Relaxed structures: Pca21 ZrO2(110) on R-3c PrAlO3(11-20)

1 cell of ZrO2(110) on 1 of PrAlO3(11-20), with [001] along [1-10-1]; the film is strained by +4.4% and +2.8% in the plane and −2.0% along its normal. The learned potential PET-MAD placed the film on the substrate, for up to three pairs of terminations. DFT then relaxed up to 6 Å on each side of the interface, with the rest of the substrate held and the rest of the film rigid, and the same atoms of each slab alone.

The interface (14 Al, 82 O, 14 Pr and 20 Zr atoms), relaxed in r2SCAN+rVV10:
130
Lattice="5.3025 0 0 -0.0646 7.5213 0 0 0 50.4" pbc="T T F"
O 1.65 0.034 6.913
O 1.598 3.756 6.968
O 5.081 5.655 7.735
Pr 2.581 1.894 7.918
O 5.174 1.873 7.948
Pr 2.554 5.664 7.881
Al 0.115 3.801 8.043
Al 0.108 7.493 8.016
O 3.867 3.827 9.136
O 3.909 7.465 9.235
O 1.213 7.388 9.43
O 1.164 3.869 9.517
O 2.615 1.882 10.49
Pr 5.274 1.866 10.64
Al 2.645 0.009 10.656
Al 2.631 3.752 10.654
Pr 5.213 5.663 10.676
O 2.657 5.639 10.812
O 4.051 3.616 11.894
O 1.294 0.133 11.986
O 3.946 0.131 12.033
O 1.408 3.643 12.131
O -0.048 5.641 13.122
Al 0 0 13.343
Pr 2.635 1.88 13.343
Al -0.032 3.761 13.343
Pr 2.603 5.641 13.343
O -0.016 1.88 13.563
O 3.834 3.916 14.566
O 1.372 7.366 14.566
O 1.183 3.916 14.786
O 4.023 7.366 14.786
O 2.635 1.88 15.79
Al 2.651 0 16.01
Pr -0.016 1.88 16.01
Al 2.619 3.761 16.01
Pr -0.048 5.641 16.01
O 2.603 5.641 16.23
O 1.215 0.155 17.233
O 4.055 3.605 17.233
O 3.866 0.155 17.454
O 1.404 3.605 17.454
O -0.048 5.641 18.457
Al 0 0 18.677
Pr 2.635 1.88 18.677
Al -0.032 3.761 18.677
Pr 2.603 5.641 18.677
O -0.016 1.88 18.898
O 1.327 7.348 19.945
O 1.297 3.983 20
O 3.947 3.898 20.057
O 3.971 7.364 20.082
O 2.59 1.889 21.064
Pr 5.236 1.846 21.346
Pr -0.022 5.653 21.273
Al 2.646 0.022 21.379
Al 2.568 3.741 21.393
O 2.651 5.633 21.644
O 1.129 3.624 22.514
O 1.242 0.114 22.628
O 3.87 0.294 22.733
O 3.689 3.474 23.018
O 5.032 5.596 23.665
Al 0.006 3.733 23.829
Al 5.17 7.485 23.913
Pr 2.597 5.7 24.109
O 0.061 1.915 24.32
Pr 2.586 1.754 24.499
O 1.093 4.1 25.273
O 1.2 7.255 25.254
O 3.89 7.435 25.271
Zr 0.04 0.43 26.68
O 3.996 2.111 26.784
O 3.818 5.121 26.833
Zr 0.009 3.712 26.915
O 1.368 1.98 26.978
O 1.179 4.466 28.337
O 4.065 7.498 28.322
Zr 2.81 1.71 28.518
O 1.463 7.285 28.454
Zr 2.939 5.61 28.607
O 3.869 3.555 28.993
O 1.035 2.06 29.684
Zr 0.246 0.005 30.116
Zr 0.302 3.899 30.269
O 4.271 5.773 30.303
O 3.708 1.183 30.462
O 1.622 5.582 30.516
O 1.096 0.51 31.882
O 4.246 3.595 31.861
O 1.603 3.39 32.051
Zr 2.922 5.322 32.139
Zr 2.923 1.674 32.258
O 3.668 7.155 32.702
O 1.031 5.633 33.229
Zr 0.253 3.594 33.676
Zr 0.249 7.455 33.793
O 4.271 1.869 33.893
O 3.71 4.751 34.049
O 1.615 1.655 34.075
O 4.215 7.205 35.44
O 1.065 4.119 35.462
O 1.573 7 35.63
Zr 2.956 1.41 35.719
Zr 2.892 5.284 35.837
O 3.702 3.244 36.281
O 1.065 1.722 36.809
Zr 0.222 7.204 37.255
Zr 0.282 3.544 37.373
O 4.239 5.479 37.472
O 3.744 0.839 37.628
O 1.584 5.264 37.655
O 4.221 3.341 38.977
O 1.135 0.112 39.056
O 1.556 3.061 39.178
Zr 2.812 1.33 39.34
Zr 2.928 5.048 39.288
O 3.717 6.797 39.921
O 1.16 5.252 40.614
Zr 0.137 3.218 40.789
O 4.156 1.564 40.947
O 1.515 1.371 41.246
O 3.638 4.373 41.176
Zr 0.272 7.126 41.164
O 0.628 3.723 42.632
Zr 2.319 4.656 42.64
Zr 3.022 1.034 42.674
O 1.861 6.705 42.76
O 4.518 7.327 42.821
O 3.022 2.841 43.475

The slab of R-3c PrAlO3(11-20) alone (14 Al, 42 O and 14 Pr atoms), relaxed in r2SCAN+rVV10:
70
Lattice="5.3025 0 0 -0.0646 7.5213 0 0 0 32" pbc="T T F"
O 1.65 0.034 6.903
O 1.598 3.756 6.958
O 5.081 5.655 7.725
Pr 2.581 1.894 7.908
O 5.174 1.873 7.938
Pr 2.554 5.664 7.871
Al 0.115 3.801 8.033
Al 0.108 7.493 8.006
O 3.867 3.827 9.126
O 3.909 7.465 9.224
O 1.213 7.388 9.42
O 1.164 3.869 9.507
O 2.615 1.882 10.48
Al 2.645 0.009 10.646
Pr 5.274 1.866 10.63
Al 2.631 3.752 10.644
Pr 5.213 5.663 10.666
O 2.657 5.639 10.801
O 4.051 3.616 11.884
O 1.294 0.133 11.976
O 3.946 0.131 12.022
O 1.408 3.643 12.121
O -0.048 5.641 13.112
Al 0 0 13.332
Pr 2.635 1.88 13.332
Al -0.032 3.761 13.332
Pr 2.603 5.641 13.332
O -0.016 1.88 13.553
O 3.834 3.916 14.556
O 1.372 7.366 14.556
O 1.183 3.916 14.776
O 4.023 7.366 14.776
O 2.635 1.88 15.779
Al 2.651 0 16
Pr -0.016 1.88 16
Al 2.619 3.761 16
Pr -0.048 5.641 16
O 2.603 5.641 16.22
O 1.215 0.155 17.223
O 4.055 3.605 17.223
O 3.866 0.155 17.444
O 1.404 3.605 17.444
O -0.048 5.641 18.447
Al 0 0 18.667
Pr 2.635 1.88 18.667
Al -0.032 3.761 18.667
Pr 2.603 5.641 18.667
O -0.016 1.88 18.887
O 1.4 7.39 19.864
O 1.246 3.917 20.039
O 3.896 3.929 19.967
O 4.037 7.34 20.131
O 2.72 1.877 21.143
Pr 5.232 1.903 21.326
Al 2.612 3.768 21.343
Al 2.601 7.515 21.344
Pr 5.244 5.624 21.372
O 2.554 5.644 21.58
O 1.191 0.167 22.466
O 1.268 3.553 22.577
O 3.97 3.686 22.738
O 3.907 0.088 22.858
Al 0.162 0.057 23.95
Al 0.168 3.716 23.987
O 5.156 5.631 23.987
Pr 2.604 1.901 24.091
Pr 2.575 5.653 24.064
O 5.09 1.898 24.285
O 1.577 7.508 25.002
O 1.638 3.805 25.075

The strained slab of Pca21 ZrO2(110) alone (40 O and 20 Zr atoms), relaxed in r2SCAN+rVV10:
60
Lattice="5.3025 0 0 -0.0646 7.5213 0 0 0 30.72" pbc="T T F"
O 0.309 6.02 6.649
O 1.881 1.54 7.317
Zr 0.333 0.304 7.44
O 4.522 2.152 7.373
Zr 4.932 4.202 7.469
O 3.228 5.118 7.497
O 0.942 4.492 8.942
O 4.077 7.484 8.878
Zr 2.937 1.732 8.966
O 1.413 7.294 9.175
Zr 2.729 5.652 9.325
O 3.788 3.612 9.507
O 1.07 2.064 10.192
Zr 0.136 0.011 10.779
Zr 0.251 3.802 10.826
O 4.155 5.794 10.947
O 3.746 1.226 11.063
O 1.527 5.506 11.147
O 1.069 0.5 12.488
O 4.219 3.585 12.467
O 1.577 3.38 12.657
Zr 2.895 5.312 12.745
Zr 2.896 1.664 12.864
O 3.642 7.145 13.308
O 1.004 5.623 13.835
Zr 0.226 3.584 14.282
Zr 0.222 7.445 14.4
O 4.244 1.859 14.499
O 1.588 1.645 14.682
O 3.683 4.74 14.655
O 4.188 7.195 16.046
O 1.038 4.109 16.068
O 1.546 6.99 16.236
Zr 2.929 1.4 16.325
Zr 2.865 5.274 16.443
O 3.675 3.233 16.887
O 1.038 1.712 17.415
Zr 0.195 7.194 17.861
Zr 0.255 3.534 17.979
O 4.213 5.469 18.078
O 3.717 0.829 18.234
O 1.557 5.254 18.261
O 4.194 3.331 19.583
O 1.108 0.101 19.662
O 1.529 3.051 19.784
Zr 2.785 1.32 19.946
Zr 2.901 5.038 19.894
O 3.69 6.787 20.527
O 1.133 5.242 21.22
Zr 0.11 3.208 21.395
O 4.129 1.554 21.554
O 3.611 4.363 21.782
Zr 0.245 7.116 21.77
O 1.488 1.361 21.852
O 0.601 3.713 23.238
Zr 2.292 4.646 23.246
Zr 2.995 1.024 23.28
O 1.834 6.695 23.366
O 4.491 7.316 23.427
O 2.995 2.83 24.081

The interface (14 Al, 82 O, 14 Pr and 20 Zr atoms), relaxed in r2SCAN+rVV10:
130
Lattice="5.3025 0 0 -0.0646 7.5213 0 0 0 50.4" pbc="T T F"
O 3.636 0.028 6.93
O 1.628 3.734 6.926
O -0.046 5.643 7.808
Pr 2.601 5.645 7.849
Pr 2.633 1.882 7.909
O -0.017 1.878 7.985
Al 0.175 3.784 8.031
Al 5.028 7.5 8.031
O 3.847 3.823 9.053
O 1.355 7.459 9.062
O 1.156 3.829 9.539
O 4.046 7.449 9.539
O 2.637 1.88 10.499
Al 2.644 0.009 10.643
Pr -0.016 1.881 10.629
Al 2.625 3.751 10.642
Pr -0.048 5.643 10.658
O 2.602 5.64 10.771
O 1.207 0.114 11.859
O 4.063 3.647 11.857
O 3.848 0.118 12.134
O 1.422 3.641 12.134
O -0.048 5.641 13.108
Al 0 0 13.328
Pr 2.635 1.88 13.328
Al -0.032 3.761 13.328
Pr 2.603 5.641 13.328
O -0.016 1.88 13.549
O 3.834 3.916 14.552
O 1.372 7.366 14.552
O 1.183 3.916 14.772
O 4.023 7.366 14.772
O 2.635 1.88 15.775
Al 2.651 0 15.996
Pr -0.016 1.88 15.996
Al 2.619 3.761 15.996
Pr -0.048 5.641 15.996
O 2.603 5.641 16.216
O 1.215 0.155 17.219
O 4.055 3.605 17.219
O 3.866 0.155 17.44
O 1.404 3.605 17.44
O -0.048 5.641 18.443
Al 0 0 18.663
Pr 2.635 1.88 18.663
Al -0.032 3.761 18.663
Pr 2.603 5.641 18.663
O -0.016 1.88 18.884
O 1.437 7.437 19.815
O 3.822 3.895 19.864
O 1.183 3.84 20.115
O 4.076 7.375 20.2
Pr -0.017 1.95 21.286
O 2.749 1.856 21.252
Pr -0.025 5.611 21.334
Al 2.639 3.788 21.353
Al 2.562 7.482 21.365
O 2.502 5.64 21.47
O 1.094 0.115 22.39
O 4.099 3.83 22.483
O 1.464 3.608 22.805
O 3.561 7.376 23.134
Al 0.018 0.019 23.772
O 5.017 1.83 23.79
Al 5.256 3.668 23.892
O 0.103 5.651 23.933
Pr 2.623 1.933 24.183
Pr 2.522 5.524 24.278
O 3.894 3.803 25.145
O 1.084 0.235 25.241
O 1.177 3.506 25.353
Zr 5.216 4.237 26.676
O 3.885 5.97 26.67
O 3.816 1.517 26.824
Zr 5.257 0.035 26.899
O 1.204 5.794 27.011
O 1.174 0.762 28.309
O 3.985 3.856 28.309
O 1.396 3.594 28.465
Zr 2.686 5.582 28.466
Zr 2.887 1.955 28.601
O 3.799 7.388 28.931
O 0.957 5.91 29.693
Zr 0.126 3.877 30.113
Zr 0.277 0.221 30.25
O 4.238 2.097 30.274
O 3.616 5.046 30.445
O 1.599 1.885 30.501
O 4.155 7.44 31.845
O 1.005 4.355 31.867
O 1.513 7.236 32.035
Zr 2.896 1.646 32.124
Zr 2.832 5.52 32.242
O 3.642 3.479 32.686
O 1.005 1.957 33.214
Zr 0.162 7.439 33.66
Zr 0.223 3.779 33.778
O 4.18 5.714 33.878
O 3.684 1.075 34.033
O 1.524 5.5 34.06
O 1.039 0.443 35.446
O 4.189 3.529 35.425
O 1.546 3.324 35.615
Zr 2.865 5.255 35.704
Zr 2.866 1.608 35.822
O 3.611 7.089 36.266
O 0.974 5.567 36.793
Zr 0.196 3.528 37.24
Zr 0.191 7.389 37.358
O 4.213 1.803 37.457
O 1.558 1.588 37.64
O 3.653 4.684 37.613
O 1.044 3.957 39.041
O 4.13 7.186 38.962
O 1.465 6.906 39.162
Zr 2.902 1.372 39.272
Zr 2.721 5.175 39.325
O 3.691 3.121 39.906
O 1.134 1.576 40.599
Zr 0.046 7.064 40.774
O 4.065 5.409 40.932
Zr 0.245 3.45 41.149
O 3.611 0.697 41.161
O 1.424 5.217 41.23
O 0.602 0.047 42.617
Zr 2.293 0.98 42.624
O 1.835 3.029 42.745
Zr 2.931 4.879 42.659
O 4.492 3.65 42.806
O 2.931 6.686 43.46

The slab of R-3c PrAlO3(11-20) alone (14 Al, 42 O and 14 Pr atoms), relaxed in r2SCAN+rVV10:
70
Lattice="5.3025 0 0 -0.0646 7.5213 0 0 0 32" pbc="T T F"
O 3.636 0.028 6.936
O 1.628 3.734 6.933
O -0.046 5.643 7.814
Pr 2.633 1.882 7.915
Pr 2.601 5.645 7.855
O -0.017 1.878 7.991
Al 0.175 3.784 8.037
Al 5.028 7.5 8.037
O 3.847 3.823 9.059
O 1.355 7.459 9.068
O 1.156 3.829 9.545
O 4.046 7.449 9.545
O 2.637 1.88 10.505
Al 2.644 0.009 10.649
Pr -0.016 1.881 10.635
Al 2.625 3.751 10.648
Pr -0.048 5.643 10.664
O 2.602 5.64 10.777
O 1.207 0.114 11.865
O 4.063 3.647 11.863
O 3.848 0.118 12.14
O 1.422 3.641 12.14
O -0.048 5.641 13.114
Al 0 0 13.335
Pr 2.635 1.88 13.335
Al -0.032 3.761 13.335
Pr 2.603 5.641 13.335
O -0.016 1.88 13.555
O 3.834 3.916 14.558
O 1.372 7.366 14.558
O 1.183 3.916 14.778
O 4.023 7.366 14.778
O 2.635 1.88 15.781
Al 2.651 0 16.002
Pr -0.016 1.88 16.002
Al 2.619 3.761 16.002
Pr -0.048 5.641 16.002
O 2.603 5.641 16.222
O 1.215 0.155 17.225
O 4.055 3.605 17.225
O 3.866 0.155 17.446
O 1.404 3.605 17.446
O -0.048 5.641 18.449
Al 0 0 18.669
Pr 2.635 1.88 18.669
Al -0.032 3.761 18.669
Pr 2.603 5.641 18.669
O -0.016 1.88 18.889
O 3.785 3.888 19.841
O 1.42 7.394 19.841
O 1.148 3.883 20.164
O 4.057 7.399 20.164
O 2.635 1.88 21.212
Pr -0.016 1.881 21.329
Al 2.615 3.773 21.344
Al 2.59 7.509 21.344
Pr -0.048 5.641 21.368
O 2.602 5.641 21.521
O 1.16 0.079 22.417
O 4.109 3.682 22.417
O 3.856 0.07 22.944
O 1.414 3.69 22.945
Al 0.212 0.027 23.948
Al 5.057 3.734 23.948
O -0.048 5.641 23.951
Pr 2.602 5.641 24.045
Pr 2.635 1.88 24.096
O 5.285 1.88 24.143
O 3.609 3.79 25.034
O 1.596 7.493 25.034

The interface (14 Al, 82 O, 14 Pr and 20 Zr atoms), relaxed in r2SCAN+rVV10:
130
Lattice="5.3025 0 0 -0.0646 7.5213 0 0 0 50.4" pbc="T T F"
O 3.636 0.028 7.141
O 1.628 3.734 7.138
O -0.046 5.643 8.019
Pr 2.633 1.882 8.12
Pr 2.601 5.645 8.061
O -0.017 1.878 8.196
Al 0.175 3.784 8.242
Al 5.028 7.5 8.243
O 3.847 3.823 9.265
O 1.355 7.459 9.273
O 1.156 3.829 9.751
O 4.046 7.449 9.751
O 2.637 1.88 10.71
Pr -0.016 1.881 10.841
Al 2.644 0.009 10.854
Al 2.625 3.751 10.853
Pr -0.048 5.643 10.87
O 2.602 5.64 10.983
O 1.207 0.114 12.07
O 4.063 3.647 12.068
O 3.848 0.118 12.345
O 1.422 3.641 12.346
O -0.048 5.641 13.319
Al 0 0 13.54
Pr 2.635 1.88 13.54
Al -0.032 3.761 13.54
Pr 2.603 5.641 13.54
O -0.016 1.88 13.76
O 3.834 3.916 14.763
O 1.372 7.366 14.763
O 1.183 3.916 14.984
O 4.023 7.366 14.984
O 2.635 1.88 15.987
Al 2.651 0 16.207
Pr -0.016 1.88 16.207
Al 2.619 3.761 16.207
Pr -0.048 5.641 16.207
O 2.603 5.641 16.427
O 1.215 0.155 17.431
O 4.055 3.605 17.431
O 3.866 0.155 17.651
O 1.404 3.605 17.651
O -0.048 5.641 18.654
Al 0 0 18.874
Pr 2.635 1.88 18.874
Al -0.032 3.761 18.874
Pr 2.603 5.641 18.874
O -0.016 1.88 19.095
O 3.785 3.902 20.032
O 1.418 7.4 20.042
O 1.154 3.852 20.398
O 4.052 7.397 20.399
O 2.684 1.875 21.394
Pr -0.017 1.893 21.492
Pr -0.029 5.651 21.505
Al 2.655 3.768 21.594
Al 2.559 7.507 21.596
O 2.55 5.633 21.75
O 1.096 0.112 22.599
O 4.205 3.743 22.557
O 1.623 3.607 23.322
O 3.592 7.504 23.319
Al 0.05 0.028 24.003
Al 5.212 3.727 23.989
O 0.078 5.624 23.991
O 5.149 1.872 24.144
Pr 2.569 5.673 24.491
Pr 2.655 1.894 24.714
O 4.032 3.877 25.348
O 1.137 0.017 25.436
O 1.44 2.658 26.601
O 3.534 6.465 26.573
O 4.041 1.755 27.091
Zr 5.105 3.747 27.132
Zr 5.152 7.504 27.133
O 0.832 5.527 27.36
O 3.366 4.106 28.221
Zr 2.485 2.135 28.476
O 1.405 0.326 28.608
Zr 2.541 5.924 28.595
O 0.693 3.165 28.986
O 4.005 7.343 28.955
O 3.374 2.411 30.315
O 1.264 5.641 30.257
O 3.915 5.312 30.616
Zr 5.18 7.264 30.649
Zr 5.137 3.612 30.754
O 0.71 1.552 31.169
O 3.356 0.022 31.696
Zr 2.513 5.504 32.142
Zr 2.574 1.844 32.26
O 1.228 3.779 32.359
O 3.876 3.564 32.542
O 0.668 6.66 32.515
O 1.237 1.593 33.907
O 3.325 6.029 33.928
O 3.897 1.389 34.097
Zr 5.216 3.32 34.185
Zr 5.153 7.194 34.304
O 0.66 5.154 34.748
O 3.325 3.632 35.275
Zr 2.547 1.592 35.722
Zr 2.543 5.454 35.84
O 1.198 7.389 35.939
O 0.702 2.749 36.095
O 3.845 7.174 36.121
O 3.359 2.118 37.508
O 1.206 5.203 37.486
O 3.866 4.998 37.676
Zr 5.185 6.93 37.765
Zr 5.186 3.282 37.883
O 0.694 1.242 38.327
O 3.297 7.23 38.845
Zr 2.482 5.149 39.235
Zr 2.607 1.548 39.377
O 1.249 3.458 39.489
O 3.882 3.254 39.723
O 0.663 6.342 39.69
O 1.269 1.239 41.029
O 3.392 5.635 41.019
O 3.914 1.1 41.226
Zr 5.207 2.973 41.534
Zr 5.145 6.903 41.512
O 0.698 4.827 41.914
Zr 2.44 1.22 42.74
O 3.445 3.329 42.71
Zr 2.566 5.27 42.752
O 1.268 7.014 42.967
O 0.891 2.367 43.228
O 3.748 6.848 43.235

The strained slab of Pca21 ZrO2(110) alone (40 O and 20 Zr atoms), relaxed in r2SCAN+rVV10:
60
Lattice="5.3025 0 0 -0.0646 7.5213 0 0 0 30.24" pbc="T T F"
O 1.091 1.943 6.918
O 3.482 6.428 6.905
O 3.913 1.777 7.187
Zr 5.069 0.076 7.4
Zr 5.2 3.53 7.384
O 0.754 5.468 7.427
O 3.341 3.971 8.218
Zr 2.5 1.901 8.642
Zr 2.503 5.816 8.585
O 1.249 0.163 8.912
O 3.908 0.021 9.117
O 0.738 3.171 9.115
O 3.344 2.457 10.448
O 1.212 5.532 10.418
O 3.894 5.334 10.673
Zr 5.207 7.236 10.756
Zr 5.15 3.658 10.907
O 0.701 1.565 11.283
O 3.359 0.037 11.811
Zr 2.516 5.519 12.258
Zr 2.577 1.859 12.375
O 1.231 3.794 12.475
O 0.671 6.675 12.631
O 3.878 3.579 12.657
O 1.24 1.609 14.022
O 3.328 6.044 14.044
O 3.9 1.404 14.212
Zr 5.219 3.335 14.301
Zr 5.156 7.209 14.419
O 0.663 5.169 14.863
O 3.328 3.647 15.391
Zr 2.55 1.607 15.837
Zr 2.546 5.469 15.955
O 1.2 7.404 16.054
O 0.705 2.764 16.21
O 3.847 7.189 16.237
O 3.362 2.133 17.623
O 1.209 5.218 17.602
O 3.869 5.013 17.792
Zr 5.188 6.945 17.88
Zr 5.189 3.297 17.998
O 0.697 1.257 18.442
O 3.3 7.245 18.96
Zr 2.485 5.165 19.351
Zr 2.61 1.563 19.492
O 1.252 3.473 19.605
O 3.885 3.269 19.839
O 0.666 6.357 19.805
O 1.272 1.255 21.145
O 3.395 5.65 21.134
O 3.917 1.115 21.341
Zr 5.21 2.989 21.649
Zr 5.148 6.918 21.628
O 0.701 4.843 22.029
O 3.448 3.344 22.825
Zr 2.443 1.235 22.855
Zr 2.569 5.285 22.867
O 1.271 7.029 23.083
O 0.894 2.382 23.344
O 3.751 6.863 23.35
